Relaxed structures: P-3m1 MgI2(0001) on P63/mmc WS2(0001)

7 cells of MgI2(0001) on 12 of WS2(0001), with [5-4-10] along [1-100]; the film is strained by −0.2% and −0.2% in the plane and +0.3% along its normal. The learned potential PET-MAD placed the film on the substrate, for up to three pairs of terminations. DFT then relaxed up to 6 Å on each side of the interface, with the rest of the substrate held and the rest of the film rigid, and the same atoms of each slab alone.

The interface (42 I, 21 Mg, 96 S and 48 W atoms), relaxed in r2SCAN+rVV10:
207
Lattice="0 10.9722 0 -9.5022 -5.4861 0 0 0 56" pbc="T T F"
S -9.501 -1.83 6.873
S -6.334 -1.83 6.873
S -7.917 0.913 6.873
S -4.75 0.913 6.873
S -1.582 0.913 6.873
S -9.501 3.656 6.873
S -6.334 3.656 6.873
S -3.166 3.656 6.873
S -7.917 6.399 6.873
S -4.75 6.399 6.873
S -1.582 6.4 6.873
S -3.166 9.143 6.873
W -6.335 -3.659 8.435
W -7.919 -0.916 8.435
W -4.752 -0.916 8.435
W -1.584 -0.916 8.435
W -6.335 1.827 8.435
W -3.168 1.827 8.435
W -0.001 1.827 8.435
W -7.919 4.57 8.435
W -4.752 4.57 8.435
W -1.584 4.57 8.435
W -3.168 7.314 8.435
W -0.001 7.313 8.435
S -7.918 -4.572 9.997
S -6.335 -1.829 9.997
S -3.167 -1.829 9.997
S -7.918 0.914 9.997
S -4.751 0.914 9.997
S -1.584 0.914 9.997
S -6.335 3.657 9.997
S -3.167 3.657 9.997
S 0 3.657 9.997
S -4.751 6.4 9.997
S -1.584 6.4 9.997
S 0 9.144 9.997
S -6.335 -3.657 13.05
S -7.918 -0.914 13.05
S -4.751 -0.914 13.05
S -1.584 -0.914 13.05
S -6.335 1.829 13.05
S -3.167 1.829 13.05
S 0 1.829 13.05
S -7.918 4.572 13.05
S -4.751 4.572 13.05
S -1.584 4.572 13.05
S -3.167 7.315 13.05
S 0 7.315 13.05
W -7.918 -4.572 14.612
W -6.335 -1.829 14.612
W -3.167 -1.829 14.612
W -7.918 0.914 14.612
W -4.751 0.914 14.612
W -1.584 0.914 14.612
W -6.335 3.657 14.612
W -3.167 3.657 14.612
W 0 3.657 14.612
W -4.751 6.401 14.612
W -1.584 6.4 14.612
W 0 9.143 14.612
S -6.335 -3.657 16.174
S -7.918 -0.914 16.174
S -4.751 -0.914 16.174
S -1.584 -0.914 16.174
S -6.335 1.829 16.174
S -3.167 1.829 16.174
S 0 1.829 16.174
S -7.918 4.572 16.174
S -4.751 4.572 16.174
S -1.584 4.572 16.174
S -3.167 7.315 16.174
S 0 7.315 16.174
S -7.918 -4.572 19.26
S -6.335 -1.829 19.26
S -3.167 -1.829 19.26
S -7.918 0.914 19.26
S -4.751 0.914 19.26
S -1.584 0.914 19.26
S -6.335 3.657 19.26
S -3.167 3.657 19.26
S 0 3.657 19.26
S -4.751 6.401 19.26
S -1.584 6.4 19.26
S 0 9.143 19.26
W -6.335 -3.657 20.822
W -7.918 -0.914 20.822
W -4.751 -0.914 20.822
W -1.584 -0.914 20.822
W -6.335 1.829 20.822
W -3.167 1.829 20.822
W 0 1.829 20.822
W -7.918 4.572 20.822
W -4.751 4.572 20.822
W -1.584 4.572 20.822
W -3.167 7.315 20.822
W 0 7.315 20.822
S -7.918 -4.572 22.383
S -6.335 -1.829 22.383
S -3.167 -1.829 22.383
S -7.918 0.914 22.383
S -4.751 0.914 22.383
S -1.584 0.914 22.383
S -6.335 3.657 22.383
S -3.167 3.657 22.383
S 0 3.657 22.383
S -4.751 6.401 22.383
S -1.584 6.4 22.383
S 0 9.143 22.383
S -7.912 -0.91 25.417
S -4.745 -0.911 25.434
S -6.329 1.832 25.436
S -3.17 1.831 25.432
S -0.001 1.823 25.419
S -7.917 4.567 25.435
S -4.754 4.573 25.437
S -1.59 4.577 25.42
S -6.331 7.312 25.427
S -3.168 7.32 25.435
S 0.001 7.32 25.431
S -1.584 10.055 25.436
W -7.919 -4.573 26.99
W -6.333 -1.831 26.988
W -3.167 -1.828 27.004
W -7.916 0.914 26.99
W -4.75 0.914 27.002
W -1.586 0.915 26.992
W -6.335 3.658 27.006
W -3.168 3.66 26.995
W 0 3.658 26.971
W -4.751 6.401 27.001
W -1.582 6.403 26.991
W 0 9.145 27.002
S -7.924 -0.921 28.538
S -0.002 1.841 28.54
S -1.572 4.572 28.542
S -6.344 -3.654 28.556
S -4.758 -0.917 28.564
S -1.583 -0.906 28.566
S -9.497 1.823 28.557
S -6.337 1.824 28.566
S -3.163 1.837 28.56
S -7.923 4.579 28.566
S -4.747 4.576 28.567
S -3.162 7.313 28.565
I -9.127 -4.267 32.126
I -7.787 -0.316 32.121
I -3.713 0.442 32.103
I -6.426 3.583 32.106
I -2.37 4.357 32.123
I -5.061 7.508 32.105
I -1.004 8.292 32.11
Mg -5.52 -1.115 33.769
Mg -1.451 -0.336 33.774
Mg -8.238 2.022 33.775
Mg -4.169 2.794 33.773
Mg -0.091 3.584 33.772
Mg -6.869 5.931 33.772
Mg -2.811 6.721 33.771
I -7.326 -2.688 35.43
I -5.972 1.232 35.439
I -1.901 2.015 35.435
I -8.688 4.364 35.436
I -4.617 5.15 35.438
I -0.552 5.936 35.433
I -3.265 9.071 35.435
I -9.144 -4.258 38.942
I -7.786 -0.339 38.942
I -3.714 0.444 38.942
I -6.429 3.579 38.942
I -2.356 4.363 38.942
I -5.071 7.498 38.942
I -0.999 8.282 38.942
Mg -5.524 -1.123 40.613
Mg -1.451 -0.34 40.613
Mg -8.239 2.012 40.613
Mg -4.166 2.796 40.613
Mg -0.094 3.579 40.613
Mg -6.881 5.93 40.613
Mg -2.809 6.714 40.613
I -7.334 -2.691 42.284
I -5.976 1.228 42.284
I -1.904 2.012 42.284
I -8.691 4.363 42.284
I -4.619 5.147 42.284
I -0.546 5.93 42.284
I -3.261 9.065 42.284
I -9.137 -4.258 45.807
I -7.779 -0.339 45.807
I -3.707 0.444 45.807
I -6.422 3.579 45.807
I -2.349 4.363 45.807
I -5.064 7.498 45.807
I -0.992 8.282 45.807
Mg -5.515 -1.123 47.469
Mg -1.442 -0.339 47.469
Mg -8.23 2.012 47.469
Mg -4.157 2.796 47.469
Mg -0.085 3.579 47.469
Mg -6.872 5.931 47.469
Mg -2.8 6.714 47.469
I -7.326 -2.692 49.126
I -5.969 1.227 49.126
I -1.897 2.011 49.126
I -8.684 4.362 49.126
I -4.612 5.146 49.126
I -0.539 5.929 49.126
I -3.254 9.064 49.126

The strained slab of P-3m1 MgI2(0001) alone (42 I and 21 Mg atoms), relaxed in r2SCAN+rVV10:
63
Lattice="0 10.9722 0 -9.5022 -5.4861 0 0 0 30.24" pbc="T T F"
I -9.146 -4.254 6.606
I -7.787 -0.337 6.606
I -3.716 0.448 6.606
I -6.431 3.583 6.604
I -2.358 4.366 6.605
I -5.073 7.501 6.608
I -1 8.285 6.606
Mg -5.524 -1.12 8.267
Mg -1.452 -0.336 8.265
Mg -8.239 2.014 8.266
Mg -4.168 2.8 8.265
Mg -0.095 3.583 8.266
Mg -6.883 5.933 8.267
Mg -2.808 6.717 8.266
I -7.335 -2.688 9.93
I -5.977 1.231 9.929
I -1.906 2.015 9.929
I -8.694 4.365 9.93
I -4.62 5.15 9.93
I -0.546 5.933 9.93
I -3.263 9.067 9.929
I -9.144 -4.258 13.451
I -7.786 -0.339 13.451
I -3.714 0.444 13.451
I -6.429 3.579 13.451
I -2.356 4.363 13.451
I -5.071 7.498 13.451
I -0.999 8.282 13.451
Mg -5.524 -1.123 15.122
Mg -1.451 -0.34 15.122
Mg -8.239 2.012 15.122
Mg -4.166 2.796 15.122
Mg -0.094 3.579 15.122
Mg -6.881 5.93 15.122
Mg -2.809 6.714 15.122
I -7.334 -2.691 16.793
I -5.976 1.228 16.793
I -1.904 2.012 16.793
I -8.691 4.363 16.793
I -4.619 5.147 16.793
I -0.546 5.93 16.793
I -3.261 9.065 16.793
I -9.137 -4.258 20.316
I -7.779 -0.339 20.316
I -3.707 0.444 20.316
I -6.422 3.579 20.316
I -2.349 4.363 20.316
I -5.064 7.498 20.316
I -0.992 8.282 20.316
Mg -5.515 -1.123 21.979
Mg -1.442 -0.339 21.979
Mg -8.23 2.012 21.979
Mg -4.157 2.796 21.979
Mg -0.085 3.579 21.979
Mg -6.872 5.931 21.979
Mg -2.8 6.714 21.979
I -7.326 -2.692 23.636
I -5.969 1.227 23.636
I -1.897 2.011 23.636
I -8.684 4.362 23.636
I -4.612 5.146 23.636
I -0.539 5.929 23.636
I -3.254 9.064 23.636
